Relaxed crystal structures

LaMnO3 (Pnma), relaxed in PBE+U:
{"group": "Pbnm", "cell": {"a": 5.58, "b": 5.936, "c": 7.739}, "sites": [["La", "4c", 0.9882, 0.0627, 0.25], ["Mn", "4b", 0.5, 0, 0], ["O", "4c", 0.0878, 0.4775, 0.25], ["O", "8d", 0.7191, 0.3158, 0.0441]]}

La2NiMnO6 (P21/c), relaxed in r2SCAN:
{"group": "P2_1/n", "cell": {"a": 5.499, "b": 5.454, "c": 7.722, "beta": 90.14}, "sites": [["La", "4e", 0.9957, 0.0204, 0.2498], ["Mn", "2b", 0.5, 0, 0], ["Ni", "2c", 0.5, 0, 0.5], ["O", "4e", 0.0651, 0.4933, 0.2579], ["O", "4e", 0.7188, 0.2664, 0.0349], ["O", "4e", 0.736, 0.2795, 0.4653]]}

La2Mn2O7 (Cmc21), relaxed in r2SCAN:
{"group": "Cmc2_1", "cell": {"a": 3.868, "b": 24.986, "c": 5.379}, "sites": [["La", "4a", 0, 0.3011, 0.81], ["La", "4a", 0, 0.4443, 0.2452], ["Mn", "4a", 0.5, 0.3379, 0.2804], ["Mn", "4a", 0.5, 0.4435, 0.7539], ["O", "4a", 0.5, 0.493, 0.0303], ["O", "4a", 0.5, 0.3882, 0.9711], ["O", "4a", 0.5, 0.4038, 0.4685], ["O", "4a", 0.5, 0.2951, 0.5391], ["O", "4a", 0.5, 0.2828, 0.0664], ["O", "4a", 0, 0.4513, 0.7503], ["O", "4a", 0, 0.3448, 0.2603]]}

Ac2Mn2O7 (Cmcm), relaxed in r2SCAN:
{"group": "Cmcm", "cell": {"a": 3.929, "b": 25.204, "c": 5.477}, "sites": [["Mn", "4c", 0, 0.0572, 0.25], ["Mn", "4c", 0, 0.8356, 0.25], ["Ac", "4c", 0, 0.444, 0.25], ["Ac", "4c", 0, 0.6945, 0.25], ["O", "4a", 0, 0, 0], ["O", "4c", 0, 0.3428, 0.25], ["O", "4c", 0, 0.5505, 0.25], ["O", "8f", 0, 0.1051, 0.0018], ["O", "8f", 0, 0.2128, 0.5183]]}

La2NiMnO6 (Pmma), relaxed in r2SCAN:
{"group": "Pmma", "cell": {"a": 7.655, "b": 5.446, "c": 5.546}, "sites": [["Mn", "2a", 0, 0, 0], ["Ni", "2d", 0, 0.5, 0.5], ["La", "2e", 0.25, 0, 0.5097], ["La", "2f", 0.25, 0.5, 0.0058], ["O", "2e", 0.25, 0, 0.0717], ["O", "2f", 0.25, 0.5, 0.4292], ["O", "8l", 0.9636, 0.2413, 0.2382]]}

La2CoMnO6 (Pmma), relaxed in r2SCAN:
{"group": "Pmma", "cell": {"a": 7.669, "b": 5.488, "c": 5.555}, "sites": [["Mn", "2a", 0, 0, 0], ["Co", "2d", 0, 0.5, 0.5], ["La", "2e", 0.25, 0, 0.5105], ["La", "2f", 0.25, 0.5, 0.0004], ["O", "2e", 0.25, 0, 0.074], ["O", "2f", 0.25, 0.5, 0.4299], ["O", "8l", 0.9616, 0.2423, 0.2396]]}

Ca2MnWO6 (P21/c), relaxed in r2SCAN:
{"group": "P2_1/n", "cell": {"a": 5.434, "b": 5.653, "c": 7.773, "beta": 89.7}, "sites": [["Ca", "4e", 0.9855, 0.057, 0.2471], ["W", "2b", 0.5, 0, 0], ["Mn", "2c", 0.5, 0, 0.5], ["O", "4e", 0.1002, 0.4634, 0.2636], ["O", "4e", 0.6821, 0.2825, 0.0569], ["O", "4e", 0.7129, 0.3125, 0.4526]]}

Ac2MnTcO6 (Pmma), relaxed in r2SCAN:
{"group": "Pmma", "cell": {"a": 8.012, "b": 5.731, "c": 5.848}, "sites": [["Mn", "2a", 0, 0, 0], ["Tc", "2d", 0, 0.5, 0.5], ["Ac", "2e", 0.25, 0, 0.497], ["Ac", "2f", 0.25, 0.5, 0.9863], ["O", "2e", 0.25, 0, 0.0786], ["O", "2f", 0.25, 0.5, 0.419], ["O", "8l", 0.955, 0.2576, 0.2612]]}

Ac2MnTcO6 (Pmna), relaxed in r2SCAN:
{"group": "Pmna", "cell": {"a": 5.647, "b": 8.179, "c": 5.754}, "sites": [["Mn", "2a", 0, 0, 0], ["Tc", "2d", 0, 0.5, 0], ["Ac", "4h", 0, 0.2382, 0.5075], ["O", "4h", 0, 0.2612, 0.0753], ["O", "4g", 0.25, 0.9675, 0.25], ["O", "4g", 0.25, 0.5514, 0.25]]}

YMnV2O6 (Pmc21), relaxed in r2SCAN:
{"group": "Pmc2_1", "cell": {"a": 7.532, "b": 5.197, "c": 5.388}, "sites": [["Y", "2a", 0, 0.7339, 0.06], ["Mn", "2b", 0.5, 0.748, 0.9558], ["V", "4c", 0.2598, 0.2469, 0.0036], ["O", "2a", 0, 0.8491, 0.4695], ["O", "2b", 0.5, 0.6365, 0.5626], ["O", "4c", 0.1945, 0.4586, 0.2956], ["O", "4c", 0.3001, 0.066, 0.6706]]}

LuMnV2O6 (Pmc21), relaxed in r2SCAN:
{"group": "Pmc2_1", "cell": {"a": 7.501, "b": 5.164, "c": 5.355}, "sites": [["Lu", "2a", 0, 0.7263, 0.065], ["Mn", "2b", 0.5, 0.7503, 0.9551], ["V", "4c", 0.2594, 0.2434, -0.001], ["O", "2a", 0, 0.8651, 0.4623], ["O", "2b", 0.5, 0.6336, 0.562], ["O", "4c", 0.1871, 0.4439, 0.2923], ["O", "4c", 0.3048, 0.0753, 0.689]]}
